Relaxed structures from a DFT study of Y on Mo's site at the ⟨100⟩ edge dislocation in Mo (Im-3m)

They can include metastable forms and reference structures, such as a clean host or a free molecule. Learned potentials proposed many of the starting structures, and made any amorphous part.

The defect in the dipole's cell (Mo587Y), relaxed in PBEsol with the first 376 atoms held:
588
Lattice="33.1361 0 0 0.0801 30.9729 2.2131 0 0 8.8525" pbc="T T T"
Mo 2.434 0.115 2.214
Mo 15.677 0.063 2.215
Mo 5.752 0.269 2.214
Mo 12.323 0.321 2.215
Mo 9.05 0.395 2.215
Mo 20.755 1.873 2.214
Mo 27.247 1.895 2.215
Mo 30.522 2.029 2.214
Mo 17.471 2.063 2.214
Mo 0.67 2.172 2.214
Mo 3.99 2.324 2.214
Mo 14.122 2.3 2.215
Mo 7.349 2.524 2.214
Mo 10.694 2.629 2.215
Mo 22.416 4.029 2.215
Mo 25.617 4.036 2.215
Mo 19.206 4.133 2.215
Mo 28.83 4.128 2.214
Mo 15.973 4.303 2.215
Mo 32.056 4.253 2.214
Mo 2.166 4.386 2.214
Mo 5.458 4.538 2.214
Mo 12.685 4.525 2.216
Mo 8.857 4.796 2.215
Mo 24.039 6.228 2.215
Mo 20.884 6.273 2.215
Mo 27.196 6.273 2.215
Mo 17.724 6.394 2.215
Mo 30.359 6.372 2.214
Mo 0.39 6.494 2.215
Mo 3.573 6.622 2.215
Mo 11.289 6.626 2.218
Mo 14.548 6.554 2.215
Mo 6.757 6.777 2.215
Mo 19.416 8.543 2.215
Mo 22.511 8.459 2.215
Mo 25.614 8.457 2.215
Mo 28.721 8.528 2.214
Mo 31.82 8.642 2.214
Mo 16.344 8.687 2.215
Mo 1.76 8.773 2.214
Mo 13.34 8.846 2.216
Mo 4.787 8.926 2.214
Mo 7.712 9.121 2.216
Mo 10.466 9.086 2.216
Mo 21.018 10.728 2.215
Mo 24.078 10.677 2.214
Mo 27.144 10.715 2.214
Mo 30.202 10.817 2.214
Mo 17.98 10.856 2.215
Mo 0.104 10.951 2.214
Mo 14.979 11.032 2.215
Mo 3.113 11.105 2.214
Mo 12.019 11.245 2.215
Mo 6.087 11.284 2.215
Mo 9.059 11.44 2.216
Mo 31.664 13.139 2.214
Mo 16.539 13.212 2.215
Mo 1.531 13.295 2.214
Mo 13.554 13.409 2.215
Mo 4.524 13.46 2.214
Mo 7.526 13.598 2.215
Mo 10.556 13.59 2.215
Mo 33.128 15.487 2.214
Mo 2.993 15.645 2.214
Mo 15.066 15.583 2.214
Mo 6.005 15.781 2.215
Mo 9.036 15.83 2.215
Mo 12.066 15.757 2.214
Mo 1.456 17.835 2.215
Mo 13.58 17.935 2.214
Mo 4.477 17.969 2.215
Mo 10.555 18.044 2.214
Mo 7.514 18.054 2.215
Mo 2.918 20.157 2.215
Mo 12.102 20.246 2.214
Mo 5.977 20.26 2.215
Mo 9.043 20.297 2.214
Mo 4.4 22.446 2.214
Mo 7.506 22.517 2.214
Mo 10.61 22.515 2.213
Mo 2.761 24.602 2.214
Mo 5.925 24.702 2.214
Mo 9.081 24.747 2.214
Mo 12.236 24.702 2.214
Mo 1.064 26.721 2.214
Mo 4.29 26.847 2.214
Mo 13.915 26.841 2.214
Mo 7.504 26.938 2.214
Mo 10.705 26.945 2.214
Mo 32.45 28.802 2.214
Mo 2.599 28.945 2.214
Mo 5.874 29.08 2.214
Mo 12.366 29.101 2.214
Mo 9.124 29.161 2.214
Mo 30.687 30.859 2.214
Mo 0.778 0.038 4.427
Mo 4.091 0.192 4.427
Mo 13.983 0.196 4.428
Mo 7.407 0.346 4.428
Mo 10.68 0.395 4.428
Mo 19.115 1.961 4.427
Mo 28.881 1.958 4.428
Mo 32.161 2.1 4.427
Mo 2.322 2.247 4.427
Mo 15.801 2.174 4.428
Mo 5.661 2.414 4.427
Mo 12.339 2.514 4.428
Mo 9 2.595 4.428
Mo 24.013 4.018 4.428
Mo 20.811 4.069 4.428
Mo 27.222 4.077 4.428
Mo 17.583 4.215 4.428
Mo 30.44 4.188 4.428
Mo 0.538 4.319 4.428
Mo 14.342 4.405 4.428
Mo 3.791 4.456 4.427
Mo 7.144 4.661 4.428
Mo 10.455 4.899 4.429
Mo 22.459 6.238 4.428
Mo 25.615 6.241 4.428
Mo 19.301 6.326 4.428
Mo 28.774 6.317 4.427
Mo 31.938 6.432 4.428
Mo 16.128 6.475 4.428
Mo 1.97 6.557 4.427
Mo 12.932 6.615 4.43
Mo 5.148 6.69 4.428
Mo 8.415 6.878 4.427
Mo 24.06 8.447 4.428
Mo 20.96 8.493 4.428
Mo 27.167 8.486 4.428
Mo 17.872 8.609 4.428
Mo 30.271 8.582 4.427
Mo 0.225 8.705 4.427
Mo 3.281 8.844 4.428
Mo 14.824 8.769 4.429
Mo 11.86 8.926 4.429
Mo 6.259 9.002 4.428
Mo 9.098 9.301 4.43
Mo 22.546 10.692 4.428
Mo 25.611 10.685 4.427
Mo 19.496 10.786 4.428
Mo 28.675 10.76 4.427
Mo 16.474 10.94 4.428
Mo 31.725 10.88 4.427
Mo 1.613 11.026 4.427
Mo 13.495 11.123 4.428
Mo 4.602 11.191 4.428
Mo 7.555 11.398 4.428
Mo 10.557 11.389 4.429
Mo 30.156 13.068 4.427
Mo 0.031 13.216 4.427
Mo 15.046 13.31 4.428
Mo 3.028 13.378 4.427
Mo 6.022 13.54 4.428
Mo 12.062 13.508 4.428
Mo 9.043 13.622 4.428
Mo 1.492 15.567 4.427
Mo 4.498 15.715 4.428
Mo 13.567 15.676 4.427
Mo 7.518 15.821 4.428
Mo 10.553 15.811 4.428
Mo 2.965 17.906 4.428
Mo 5.994 18.022 4.428
Mo 12.071 18.002 4.427
Mo 9.035 18.062 4.428
Mo 1.396 20.094 4.428
Mo 4.446 20.214 4.428
Mo 7.51 20.289 4.427
Mo 10.575 20.283 4.427
Mo 2.85 22.392 4.428
Mo 5.954 22.488 4.427
Mo 9.06 22.527 4.427
Mo 12.161 22.481 4.427
Mo 4.346 24.657 4.427
Mo 7.506 24.734 4.427
Mo 10.661 24.736 4.427
Mo 2.68 26.786 4.427
Mo 5.898 26.898 4.427
Mo 12.31 26.905 4.427
Mo 9.107 26.956 4.427
Mo 0.96 28.874 4.427
Mo 4.24 29.016 4.427
Mo 14.005 29.014 4.428
Mo 7.503 29.132 4.427
Mo 10.745 29.151 4.428
Mo 32.342 30.936 4.427
Mo 2.434 0.115 6.641
Mo 15.677 0.063 6.641
Mo 5.753 0.269 6.64
Mo 12.323 0.321 6.641
Mo 9.05 0.395 6.641
Mo 20.755 1.873 6.64
Mo 27.247 1.895 6.641
Mo 30.522 2.029 6.641
Mo 17.471 2.063 6.641
Mo 0.67 2.172 6.641
Mo 3.99 2.324 6.64
Mo 14.122 2.3 6.641
Mo 7.349 2.524 6.641
Mo 10.694 2.629 6.641
Mo 22.416 4.029 6.641
Mo 25.617 4.036 6.641
Mo 19.206 4.133 6.641
Mo 28.83 4.128 6.641
Mo 15.973 4.303 6.641
Mo 32.056 4.253 6.641
Mo 2.166 4.386 6.641
Mo 5.458 4.538 6.64
Mo 12.685 4.525 6.642
Mo 8.857 4.797 6.641
Mo 24.039 6.228 6.641
Mo 20.884 6.273 6.641
Mo 27.196 6.273 6.641
Mo 17.724 6.394 6.641
Mo 30.359 6.372 6.64
Mo 0.39 6.494 6.641
Mo 3.573 6.622 6.641
Mo 11.289 6.626 6.643
Mo 14.548 6.554 6.642
Mo 6.757 6.777 6.641
Mo 19.416 8.543 6.641
Mo 22.511 8.459 6.641
Mo 25.614 8.457 6.641
Mo 28.721 8.528 6.641
Mo 31.82 8.642 6.64
Mo 16.344 8.687 6.642
Mo 1.76 8.773 6.64
Mo 13.34 8.846 6.643
Mo 4.787 8.926 6.641
Mo 7.712 9.121 6.642
Mo 10.466 9.086 6.643
Mo 21.018 10.728 6.641
Mo 24.078 10.677 6.641
Mo 27.144 10.715 6.64
Mo 30.202 10.817 6.64
Mo 17.98 10.856 6.641
Mo 0.104 10.951 6.64
Mo 14.979 11.032 6.641
Mo 3.113 11.105 6.64
Mo 12.019 11.245 6.641
Mo 6.087 11.284 6.641
Mo 9.059 11.44 6.642
Mo 31.664 13.139 6.64
Mo 16.539 13.212 6.641
Mo 1.531 13.295 6.64
Mo 13.554 13.409 6.641
Mo 4.524 13.46 6.64
Mo 7.526 13.598 6.641
Mo 10.556 13.59 6.641
Mo 33.128 15.487 6.64
Mo 2.993 15.645 6.641
Mo 15.066 15.583 6.64
Mo 6.005 15.781 6.641
Mo 9.036 15.83 6.641
Mo 12.066 15.757 6.641
Mo 1.456 17.835 6.641
Mo 13.58 17.935 6.64
Mo 4.477 17.969 6.641
Mo 10.555 18.044 6.64
Mo 7.514 18.054 6.641
Mo 2.918 20.157 6.641
Mo 12.102 20.246 6.64
Mo 5.977 20.26 6.641
Mo 9.043 20.297 6.64
Mo 4.4 22.446 6.641
Mo 7.506 22.517 6.64
Mo 10.61 22.515 6.64
Mo 2.761 24.602 6.641
Mo 5.925 24.702 6.64
Mo 9.081 24.747 6.64
Mo 12.236 24.702 6.64
Mo 1.064 26.721 6.64
Mo 4.29 26.847 6.64
Mo 13.915 26.841 6.64
Mo 7.504 26.938 6.64
Mo 10.705 26.945 6.64
Mo 32.45 28.802 6.641
Mo 2.599 28.945 6.64
Mo 5.874 29.08 6.64
Mo 12.366 29.101 6.641
Mo 9.124 29.161 6.64
Mo 30.687 30.859 6.641
Mo 0.778 0.038 8.854
Mo 4.091 0.192 8.854
Mo 13.983 0.196 8.854
Mo 7.407 0.346 8.854
Mo 10.68 0.395 8.855
Mo 19.115 1.961 8.854
Mo 28.881 1.958 8.855
Mo 32.161 2.1 8.854
Mo 2.322 2.247 8.854
Mo 15.801 2.174 8.855
Mo 5.661 2.414 8.854
Mo 12.339 2.514 8.855
Mo 9 2.595 8.855
Mo 24.013 4.018 8.855
Mo 20.811 4.069 8.854
Mo 27.222 4.077 8.854
Mo 17.583 4.215 8.854
Mo 30.44 4.188 8.854
Mo 0.538 4.319 8.854
Mo 14.341 4.405 8.855
Mo 3.791 4.456 8.854
Mo 7.144 4.661 8.855
Mo 10.456 4.897 8.856
Mo 22.459 6.238 8.855
Mo 25.615 6.241 8.855
Mo 19.301 6.326 8.855
Mo 28.774 6.317 8.854
Mo 31.938 6.432 8.855
Mo 16.128 6.475 8.855
Mo 1.97 6.557 8.854
Mo 12.932 6.615 8.857
Mo 5.148 6.69 8.855
Mo 8.415 6.878 8.854
Mo 24.06 8.447 8.855
Mo 20.96 8.493 8.855
Mo 27.167 8.486 8.854
Mo 17.872 8.609 8.855
Mo 30.271 8.582 8.854
Mo 0.225 8.705 8.854
Mo 3.281 8.844 8.854
Mo 14.824 8.769 8.856
Mo 11.86 8.926 8.856
Mo 6.259 9.002 8.855
Mo 9.098 9.301 8.856
Mo 22.546 10.692 8.854
Mo 25.611 10.685 8.854
Mo 19.496 10.786 8.855
Mo 28.675 10.76 8.854
Mo 16.474 10.94 8.855
Mo 31.725 10.88 8.854
Mo 1.613 11.026 8.854
Mo 13.495 11.123 8.855
Mo 4.602 11.192 8.854
Mo 7.555 11.398 8.854
Mo 10.557 11.389 8.855
Mo 30.156 13.068 8.854
Mo 0.031 13.216 8.854
Mo 15.046 13.31 8.855
Mo 3.028 13.378 8.854
Mo 6.022 13.54 8.855
Mo 12.062 13.508 8.855
Mo 9.043 13.622 8.855
Mo 1.492 15.567 8.854
Mo 4.498 15.715 8.855
Mo 13.567 15.676 8.854
Mo 7.518 15.821 8.855
Mo 10.553 15.811 8.854
Mo 2.965 17.906 8.854
Mo 5.994 18.022 8.855
Mo 12.071 18.002 8.854
Mo 9.035 18.062 8.854
Mo 1.396 20.094 8.855
Mo 4.446 20.214 8.854
Mo 7.51 20.289 8.854
Mo 10.575 20.283 8.854
Mo 2.85 22.392 8.854
Mo 5.954 22.488 8.854
Mo 9.06 22.527 8.854
Mo 12.161 22.481 8.854
Mo 4.346 24.657 8.854
Mo 7.506 24.734 8.854
Mo 10.661 24.736 8.853
Mo 2.68 26.786 8.854
Mo 5.898 26.898 8.854
Mo 12.31 26.905 8.854
Mo 9.107 26.956 8.854
Mo 0.96 28.874 8.854
Mo 4.24 29.016 8.854
Mo 14.005 29.014 8.854
Mo 7.503 29.132 8.854
Mo 10.745 29.151 8.854
Mo 32.342 30.936 8.854
Mo 24.005 1.804 2.215
Mo 22.569 12.932 2.213
Mo 25.608 12.924 2.213
Mo 19.543 13.035 2.215
Mo 28.643 13.004 2.215
Mo 24.089 15.15 2.214
Mo 21.062 15.22 2.21
Mo 27.115 15.202 2.209
Mo 30.127 15.326 2.215
Mo 18.057 15.38 2.215
Mo 22.577 17.394 2.212
Mo 25.592 17.39 2.213
Mo 19.57 17.547 2.211
Mo 28.596 17.511 2.211
Mo 31.592 17.672 2.214
Mo 16.58 17.751 2.214
Mo 24.076 19.582 2.192
Mo 21.097 19.685 2.218
Mo 27.049 19.678 2.225
Mo 18.133 19.917 2.211
Mo 30.018 19.857 2.212
Mo 33.021 20.018 2.217
Mo 15.134 20.109 2.215
Mo 28.373 22.044 2.205
Mo 19.753 22.088 2.208
Mo 31.377 22.193 2.216
Mo 1.309 22.329 2.215
Mo 16.757 22.272 2.213
Mo 13.698 22.427 2.214
Mo 21.767 24.208 2.188
Mo 26.349 24.227 2.179
Mo 29.581 24.334 2.21
Mo 18.546 24.396 2.209
Mo 32.742 24.475 2.215
Mo 15.386 24.574 2.214
Mo 20.421 26.427 2.243
Mo 27.753 26.421 2.23
Mo 30.975 26.581 2.216
Mo 17.149 26.659 2.217
Mo 22.346 28.424 2.22
Mo 25.758 28.395 2.219
Mo 29.157 28.648 2.217
Mo 18.978 28.682 2.219
Mo 15.648 28.907 2.215
Mo 24.075 30.552 2.201
Mo 20.783 30.695 2.216
Mo 27.356 30.688 2.215
Mo 17.428 30.916 2.215
Mo 22.624 21.811 2.281
Mo 25.482 21.846 2.303
Mo 23.9 26.124 2.346
Mo 22.384 1.827 4.43
Mo 25.62 1.828 4.429
Mo 24.088 12.913 4.427
Mo 21.054 12.975 4.428
Mo 27.126 12.958 4.427
Mo 18.038 13.114 4.428
Mo 22.573 15.166 4.427
Mo 25.604 15.158 4.427
Mo 19.557 15.288 4.428
Mo 28.623 15.257 4.427
Mo 31.629 15.404 4.427
Mo 16.561 15.481 4.427
Mo 24.083 17.369 4.427
Mo 27.101 17.431 4.427
Mo 21.064 17.45 4.427
Mo 18.074 17.645 4.427
Mo 30.096 17.589 4.428
Mo 15.083 17.849 4.427
Mo 33.091 17.755 4.428
Mo 22.584 19.566 4.427
Mo 25.564 19.574 4.427
Mo 19.623 19.812 4.427
Mo 28.527 19.771 4.427
Mo 31.514 19.939 4.428
Mo 16.641 20.019 4.427
Mo 13.622 20.185 4.427
Mo 24.03 21.754 4.427
Mo 21.236 21.975 4.426
Mo 26.882 21.977 4.427
Mo 29.845 22.119 4.427
Mo 18.279 22.176 4.426
Mo 32.9 22.264 4.428
Mo 15.238 22.357 4.427
Mo 20.144 24.287 4.426
Mo 24.651 24.306 4.417
Mo 27.978 24.268 4.427
Mo 31.155 24.41 4.428
Mo 1.184 24.539 4.427
Mo 16.979 24.487 4.427
Mo 13.814 24.646 4.427
Mo 22.146 26.238 4.426
Mo 26.096 26.34 4.427
Mo 29.364 26.506 4.428
Mo 18.79 26.552 4.427
Mo 32.596 26.653 4.427
Mo 15.528 26.756 4.427
Mo 24.075 28.351 4.427
Mo 20.691 28.551 4.427
Mo 27.486 28.558 4.428
Mo 30.809 28.727 4.428
Mo 17.314 28.796 4.427
Mo 22.44 30.606 4.427
Mo 25.707 30.596 4.427
Mo 19.113 30.799 4.427
Mo 29.024 30.78 4.428
Mo 23.907 26.129 6.509
Mo 24.005 1.805 6.641
Mo 22.569 12.932 6.642
Mo 25.608 12.925 6.641
Mo 19.543 13.035 6.641
Mo 28.643 13.004 6.639
Mo 24.088 15.15 6.64
Mo 21.062 15.219 6.645
Mo 27.115 15.201 6.645
Mo 30.127 15.326 6.64
Mo 18.057 15.38 6.64
Mo 22.577 17.394 6.642
Mo 25.592 17.389 6.641
Mo 19.57 17.546 6.643
Mo 28.596 17.511 6.643
Mo 31.592 17.672 6.641
Mo 16.58 17.751 6.64
Mo 21.096 19.684 6.635
Mo 27.049 19.678 6.63
Mo 18.133 19.918 6.642
Mo 30.018 19.856 6.643
Mo 33.021 20.018 6.639
Mo 15.134 20.109 6.638
Mo 22.623 21.809 6.574
Mo 25.481 21.848 6.55
Mo 28.372 22.044 6.648
Mo 19.752 22.088 6.644
Mo 31.377 22.192 6.639
Mo 1.309 22.33 6.64
Mo 16.757 22.272 6.64
Mo 13.698 22.427 6.64
Mo 29.579 24.335 6.645
Mo 18.546 24.395 6.643
Mo 32.742 24.475 6.64
Mo 15.386 24.574 6.639
Mo 20.42 26.427 6.609
Mo 27.753 26.421 6.626
Mo 30.975 26.581 6.639
Mo 17.149 26.659 6.637
Mo 22.346 28.424 6.633
Mo 25.759 28.395 6.637
Mo 29.157 28.648 6.639
Mo 18.977 28.682 6.635
Mo 15.648 28.907 6.64
Mo 20.784 30.694 6.638
Mo 27.356 30.688 6.641
Mo 17.428 30.916 6.64
Mo 24.077 19.581 6.661
Mo 21.77 24.209 6.662
Mo 26.347 24.228 6.674
Mo 24.075 30.551 6.653
Mo 24.087 25.122 8.85
Mo 22.384 1.827 8.851
Mo 25.62 1.828 8.853
Mo 24.088 12.917 8.853
Mo 21.053 12.973 8.854
Mo 27.127 12.956 8.853
Mo 18.038 13.116 8.854
Mo 22.574 15.173 8.854
Mo 25.604 15.165 8.853
Mo 19.557 15.288 8.854
Mo 28.623 15.256 8.853
Mo 31.63 15.403 8.853
Mo 16.56 15.48 8.854
Mo 24.085 17.372 8.853
Mo 21.075 17.474 8.853
Mo 27.092 17.458 8.853
Mo 18.076 17.644 8.853
Mo 30.092 17.588 8.854
Mo 33.091 17.756 8.854
Mo 15.084 17.85 8.853
Mo 22.603 19.639 8.853
Mo 25.549 19.64 8.853
Mo 19.616 19.81 8.853
Mo 28.532 19.771 8.854
Mo 31.516 19.941 8.854
Mo 16.638 20.021 8.853
Mo 13.621 20.184 8.853
Mo 21.23 21.93 8.853
Mo 26.903 21.918 8.852
Mo 29.863 22.11 8.854
Mo 18.275 22.174 8.852
Mo 32.906 22.262 8.854
Mo 15.235 22.355 8.853
Y 24.067 22.395 8.854
Mo 20.138 24.286 8.851
Mo 28.007 24.257 8.853
Mo 31.165 24.406 8.853
Mo 1.187 24.54 8.853
Mo 16.975 24.486 8.853
Mo 13.813 24.646 8.853
Mo 21.955 26.371 8.85
Mo 26.176 26.361 8.855
Mo 29.381 26.505 8.854
Mo 18.765 26.554 8.853
Mo 32.6 26.653 8.854
Mo 15.524 26.756 8.854
Mo 24.077 28.254 8.854
Mo 20.623 28.578 8.853
Mo 27.521 28.569 8.854
Mo 30.817 28.729 8.854
Mo 17.303 28.798 8.854
Mo 22.444 30.59 8.854
Mo 25.707 30.584 8.854
Mo 19.099 30.804 8.853
Mo 29.033 30.784 8.854
